Relaxed structures: F-43m CdSe(110) on Pca21 HfO2(110)

3 cells of CdSe(110) on 2 of HfO2(110), with [1-1-2] along [1-10]; the film is strained by −3.3% and −4.8% in the plane and +4.3% along its normal. The learned potential PET-MAD placed the film on the substrate, for up to three pairs of terminations. DFT then relaxed up to 6 Å on each side of the interface, with the rest of the substrate held and the rest of the film rigid, and the same atoms of each slab alone.

The interface (33 Cd, 40 Hf, 80 O and 33 Se atoms), relaxed in r2SCAN+rVV10:
186
Lattice="0 7.2403 0 -10.0742 0 0 0 0 56" pbc="T T F"
O -8.86 3.314 7.318
O -3.823 3.314 7.318
O -6.673 0.472 7.35
O -1.636 0.472 7.35
O -6.254 3.242 7.494
O -1.217 3.242 7.494
Hf -5.096 1.577 7.795
Hf -0.059 1.577 7.795
Hf -10.042 4.904 7.762
Hf -5.005 4.904 7.762
O -9.226 6.813 7.841
O -4.189 6.813 7.841
O -6.809 5.319 8.653
O -1.772 5.319 8.653
Hf -7.547 3.36 9.071
Hf -2.51 3.36 9.071
Hf -7.533 7.155 9.094
Hf -2.496 7.155 9.094
O -8.802 1.675 9.42
O -3.765 1.675 9.42
O -6.259 1.631 9.529
O -1.222 1.631 9.529
O -9.323 4.509 9.522
O -4.286 4.509 9.522
O -6.851 3.944 10.942
O -1.814 3.944 10.942
O -8.816 6.786 10.895
O -3.778 6.786 10.895
O -6.296 6.698 11.036
O -1.259 6.698 11.036
Hf -10.053 1.244 11.208
Hf -5.016 1.244 11.208
Hf -5.059 5.037 11.355
Hf -0.022 5.037 11.355
O -9.371 3.073 11.804
O -4.334 3.073 11.804
O -6.862 1.577 12.248
O -1.824 1.577 12.248
Hf -7.553 6.875 12.754
Hf -2.515 6.875 12.754
Hf -7.553 3.377 12.882
Hf -2.515 3.377 12.882
O -8.813 5.201 13.028
O -3.776 5.201 13.028
O -9.38 0.687 13.102
O -4.343 0.687 13.102
O -6.295 5.086 13.138
O -1.258 5.086 13.138
O -8.813 3.036 14.543
O -3.776 3.036 14.543
O -6.862 0.195 14.578
O -1.824 0.195 14.578
O -6.295 2.921 14.653
O -1.258 2.921 14.653
Hf -10.071 4.745 14.799
Hf -5.034 4.745 14.799
Hf -10.071 1.247 14.927
Hf -5.034 1.247 14.927
O -9.38 6.545 15.433
O -4.343 6.545 15.433
O -6.862 5.05 15.865
O -1.824 5.05 15.865
Hf -7.553 3.107 16.371
Hf -2.515 3.107 16.371
Hf -7.553 6.85 16.499
Hf -2.515 6.85 16.499
O -8.813 1.434 16.645
O -3.776 1.434 16.645
O -9.38 4.16 16.72
O -4.343 4.16 16.72
O -6.295 1.319 16.755
O -1.258 1.319 16.755
O -6.862 3.668 18.196
O -1.824 3.668 18.196
O -8.813 6.509 18.16
O -3.776 6.509 18.16
O -6.295 6.394 18.27
O -1.258 6.394 18.27
Hf -10.071 0.978 18.416
Hf -5.034 0.978 18.416
Hf -10.071 4.721 18.544
Hf -5.034 4.721 18.544
O -9.381 2.772 19.024
O -4.343 2.782 19.048
O -6.875 1.27 19.466
O -1.805 1.29 19.507
Hf -7.576 6.565 19.971
Hf -2.513 6.572 19.976
Hf -7.555 3.092 20.064
Hf -2.517 3.088 20.121
O -3.781 4.934 20.246
O -4.3 0.431 20.345
O -8.818 4.892 20.258
O -9.397 0.374 20.37
O -6.298 4.803 20.382
O -1.254 4.757 20.422
O -8.809 2.7 21.728
O -6.283 2.644 21.769
O -3.763 2.858 21.789
O -6.801 7.069 21.781
O -1.811 7.057 21.824
O -1.27 2.601 21.977
Hf -5.056 4.469 22.081
Hf -0.035 0.9 22.239
Hf -5.032 1.007 22.168
Hf 0.001 4.42 22.158
O -9.3 6.199 22.695
O -4.375 6.263 22.675
O -6.766 4.707 23.279
O -1.718 4.792 23.334
Hf -7.579 2.725 23.401
O -3.679 1.179 23.627
Hf -2.547 2.823 23.631
Hf -7.524 6.684 23.629
Hf -2.628 6.619 23.662
O -8.773 1.085 23.781
O -6.318 1.11 23.931
O -9.242 3.748 23.945
O -4.239 3.888 24.034
O -1.26 0.843 24.099
Cd -4.974 4.581 25.937
Se -1.612 3.203 26.25
Cd -9.209 3.771 26.15
Se -7.418 5.635 26.198
Se -3.642 6.822 26.313
Cd -1.149 0.672 26.372
Cd -5.035 1.216 27.822
Se -7.68 1.968 27.846
Se -4.548 3.751 28.414
Se -0.639 6.488 28.456
Cd -8.104 6.722 28.499
Cd -2.033 4.268 28.63
Cd -8.256 2.711 30.325
Se -4.363 0.484 30.378
Cd -1.754 0.47 30.522
Se -0.824 2.905 30.516
Cd -5.042 5.236 30.528
Se -7.628 5.26 30.561
Cd -5.029 1.6 32.724
Se -7.634 1.683 32.724
Cd -1.67 4.014 32.724
Se -4.276 4.096 32.724
Cd -8.387 6.427 32.724
Se -0.917 6.51 32.724
Cd -1.67 0.393 34.977
Se -4.276 0.476 34.977
Cd -8.387 2.807 34.977
Se -0.917 2.89 34.977
Cd -5.029 5.22 34.977
Se -7.634 5.303 34.977
Cd -5.029 1.6 37.23
Se -7.634 1.683 37.23
Cd -1.67 4.014 37.23
Se -4.276 4.096 37.23
Cd -8.387 6.427 37.23
Se -0.917 6.51 37.23
Cd -1.67 0.393 39.483
Se -4.276 0.476 39.483
Cd -8.387 2.807 39.483
Se -0.917 2.89 39.483
Cd -5.029 5.22 39.483
Se -7.634 5.303 39.483
Cd -5.029 1.6 41.736
Se -7.634 1.683 41.736
Cd -1.67 4.014 41.736
Se -4.276 4.096 41.736
Cd -8.387 6.427 41.736
Se -0.917 6.51 41.736
Cd -1.703 0.436 43.927
Cd -8.419 2.85 43.927
Cd -5.061 5.263 43.927
Se -4.309 0.523 44.031
Se -0.951 2.937 44.031
Se -7.667 5.35 44.031
Se -7.631 1.674 46.143
Se -4.273 4.087 46.143
Se -0.915 6.501 46.143
Cd -5.027 1.587 46.379
Cd -1.669 4 46.379
Cd -8.385 6.414 46.379
Cd -1.937 0.788 47.932
Cd -8.653 3.202 47.932
Cd -5.295 5.615 47.932
Se -4.371 0.629 48.711
Se -1.013 3.042 48.711
Se -7.729 5.456 48.711

The strained slab of F-43m CdSe(110) alone (33 Cd and 33 Se atoms), relaxed in r2SCAN+rVV10:
66
Lattice="0 7.2403 0 -10.0742 0 0 0 0 36" pbc="T T F"
Se -4.364 0.627 6.517
Se -1.005 3.039 6.518
Se -7.722 5.454 6.519
Cd -1.929 0.785 7.3
Cd -8.645 3.199 7.3
Cd -5.287 5.612 7.3
Cd -5.026 1.578 8.853
Cd -1.669 3.992 8.854
Cd -8.385 6.405 8.854
Se -7.631 1.668 9.088
Se -4.274 4.082 9.089
Se -0.916 6.496 9.089
Se -4.299 0.522 11.201
Se -0.941 2.936 11.2
Se -7.656 5.35 11.201
Cd -1.69 0.437 11.303
Cd -8.406 2.85 11.302
Cd -5.048 5.263 11.302
Cd -5.024 1.597 13.496
Se -7.629 1.679 13.495
Cd -1.666 4.01 13.496
Se -4.271 4.093 13.495
Cd -8.382 6.423 13.496
Se -0.913 6.506 13.495
Cd -1.666 0.39 15.749
Se -4.271 0.472 15.748
Cd -8.382 2.803 15.749
Se -0.913 2.886 15.748
Cd -5.024 5.217 15.749
Se -7.629 5.299 15.748
Cd -5.024 1.597 18.002
Se -7.629 1.679 18.001
Cd -1.666 4.01 18.002
Se -4.271 4.093 18.001
Cd -8.382 6.423 18.002
Se -0.913 6.506 18.001
Cd -1.666 0.39 20.255
Se -4.271 0.472 20.254
Cd -8.382 2.803 20.255
Se -0.913 2.886 20.254
Cd -5.024 5.217 20.255
Se -7.629 5.299 20.254
Cd -5.024 1.597 22.507
Se -7.629 1.679 22.507
Cd -1.666 4.01 22.507
Se -4.271 4.093 22.507
Cd -8.382 6.423 22.507
Se -0.913 6.506 22.507
Cd -1.698 0.433 24.699
Cd -8.414 2.846 24.699
Cd -5.056 5.26 24.699
Se -4.304 0.52 24.802
Se -0.946 2.933 24.802
Se -7.662 5.347 24.802
Se -7.626 1.67 26.915
Se -4.268 4.084 26.915
Se -0.91 6.497 26.915
Cd -5.022 1.583 27.151
Cd -1.664 3.996 27.151
Cd -8.38 6.41 27.151
Cd -1.932 0.785 28.703
Cd -8.649 3.198 28.703
Cd -5.29 5.612 28.703
Se -4.367 0.625 29.483
Se -1.008 3.038 29.483
Se -7.725 5.452 29.483

The interface (33 Cd, 40 Hf, 80 O and 33 Se atoms), relaxed in r2SCAN+rVV10:
186
Lattice="0 7.2403 0 -10.0742 0 0 0 0 56" pbc="T T F"
O -7.279 5.448 6.792
O -2.242 5.448 6.792
Hf -7.733 3.586 7.558
Hf -2.696 3.586 7.558
O -8.729 1.646 7.679
O -6.272 1.599 7.676
O -3.692 1.646 7.679
O -1.235 1.599 7.676
Hf -7.48 7.216 7.726
Hf -2.443 7.216 7.726
O -9.501 4.338 7.838
O -4.464 4.338 7.838
O -8.838 6.777 9.179
O -3.801 6.777 9.179
Hf -10.068 1.331 9.302
Hf -5.031 1.331 9.302
O -6.934 4.017 9.263
O -1.897 4.017 9.263
O -6.289 6.713 9.333
O -1.252 6.713 9.333
Hf -10.07 5.002 9.619
Hf -5.033 5.002 9.619
O -9.409 3.06 10.14
O -4.372 3.06 10.14
O -6.886 1.602 10.495
O -1.849 1.602 10.495
Hf -7.582 6.926 11.077
Hf -2.545 6.926 11.077
Hf -7.568 3.368 11.208
Hf -2.531 3.368 11.208
O -8.808 5.207 11.331
O -3.771 5.207 11.331
O -9.385 0.696 11.385
O -4.348 0.696 11.385
O -6.296 5.075 11.433
O -1.259 5.075 11.433
O -8.813 3.036 12.846
O -3.776 3.036 12.846
O -6.862 0.195 12.881
O -1.824 0.195 12.881
O -6.295 2.921 12.956
O -1.258 2.921 12.956
Hf -10.071 4.745 13.102
Hf -5.034 4.745 13.102
Hf -10.071 1.247 13.23
Hf -5.034 1.247 13.23
O -9.38 6.545 13.736
O -4.343 6.545 13.736
O -6.862 5.05 14.168
O -1.824 5.05 14.168
Hf -7.553 3.107 14.674
Hf -2.515 3.107 14.674
Hf -7.553 6.85 14.802
Hf -2.515 6.85 14.802
O -8.813 1.434 14.948
O -3.776 1.434 14.948
O -9.38 4.16 15.023
O -4.343 4.16 15.023
O -6.295 1.319 15.058
O -1.258 1.319 15.058
O -6.862 3.668 16.499
O -1.824 3.668 16.499
O -8.813 6.509 16.463
O -3.776 6.509 16.463
O -6.295 6.394 16.574
O -1.258 6.394 16.574
Hf -10.071 0.978 16.719
Hf -5.034 0.978 16.719
Hf -10.071 4.721 16.847
Hf -5.034 4.721 16.847
O -9.38 2.778 17.353
O -4.343 2.778 17.353
O -6.862 1.283 17.785
O -1.824 1.283 17.785
Hf -7.553 6.581 18.292
Hf -2.515 6.581 18.292
Hf -7.553 3.083 18.419
Hf -2.515 3.083 18.419
O -9.38 0.393 18.64
O -4.343 0.393 18.64
O -8.813 4.907 18.565
O -3.776 4.907 18.565
O -6.295 4.792 18.675
O -1.258 4.792 18.675
O -8.813 2.743 20.088
O -3.778 2.738 20.078
O -1.83 7.152 20.107
O -6.301 2.62 20.204
O -1.257 2.619 20.185
O -6.891 7.144 20.151
Hf -5.044 4.448 20.304
Hf -0.008 4.443 20.331
Hf -0.003 0.939 20.43
Hf -5.062 0.928 20.453
O -4.371 6.24 20.937
O -9.445 6.228 21.044
O -1.861 4.747 21.358
O -6.898 4.759 21.377
Hf -2.534 2.832 21.923
Hf -7.538 2.831 21.96
Hf -2.536 6.526 22.076
O -8.78 1.094 22.175
O -3.796 1.147 22.202
O -4.415 3.829 22.225
Hf -7.534 6.495 22.182
O -1.29 1.065 22.294
O -9.448 3.76 22.293
O -6.293 1.047 22.389
O -3.845 6.208 23.576
Hf -10.025 0.508 23.698
O -6.888 3.483 23.714
O -1.996 3.527 23.728
O -1.257 6.155 23.74
O -8.842 6.091 23.784
O -6.268 6.196 23.835
Hf -4.976 0.604 23.895
Hf -5.155 4.381 23.948
Hf -0.198 4.375 23.989
O -9.926 2.194 24.677
O -4.474 2.506 24.725
Cd -2.922 3.394 26.05
Se -7.109 1.279 26.246
Se -4.136 5.949 26.416
Se -0.547 4.394 26.729
Cd -9.533 2.027 26.858
Cd -6.629 6.193 27.113
Cd -6.335 2.265 28.543
Se -3.759 2.477 28.516
Cd -3.167 7.142 28.574
Se -0.546 0.446 28.696
Se -7.348 4.684 29.012
Cd -9.895 5.241 29.103
Se -7.164 1.326 30.918
Cd -3.242 3.537 30.858
Se -3.784 6.116 30.935
Cd -9.779 1.323 31.026
Cd -6.382 6.082 31.029
Se -0.629 3.764 31.063
Cd -3.107 0.032 33.224
Se -0.502 0.115 33.223
Cd -6.465 2.446 33.224
Se -3.86 2.529 33.223
Cd -9.824 4.859 33.224
Se -7.219 4.942 33.223
Cd -9.824 1.239 35.477
Se -7.219 1.322 35.476
Cd -3.107 3.653 35.477
Se -0.502 3.735 35.476
Cd -6.465 6.066 35.477
Se -3.86 6.149 35.476
Cd -3.107 0.032 37.729
Se -0.502 0.115 37.729
Cd -6.465 2.446 37.729
Se -3.86 2.529 37.729
Cd -9.824 4.859 37.729
Se -7.219 4.942 37.729
Cd -9.824 1.239 39.982
Se -7.219 1.322 39.982
Cd -3.107 3.653 39.982
Se -0.502 3.735 39.982
Cd -6.465 6.066 39.982
Se -3.86 6.149 39.982
Cd -3.107 0.032 42.235
Se -0.502 0.115 42.235
Cd -6.465 2.446 42.235
Se -3.86 2.529 42.235
Cd -9.824 4.859 42.235
Se -7.219 4.942 42.235
Cd -9.791 1.282 44.427
Cd -3.075 3.696 44.427
Cd -6.433 6.109 44.427
Se -7.185 1.369 44.53
Se -0.469 3.783 44.53
Se -3.827 6.196 44.53
Se -0.505 0.106 46.643
Se -3.863 2.52 46.643
Se -7.221 4.933 46.643
Cd -3.109 0.019 46.878
Cd -6.467 2.433 46.878
Cd -9.825 4.846 46.878
Cd -9.557 1.634 48.431
Cd -2.841 4.048 48.431
Cd -6.199 6.461 48.431
Se -7.123 1.474 49.21
Se -0.407 3.888 49.21
Se -3.765 6.301 49.21
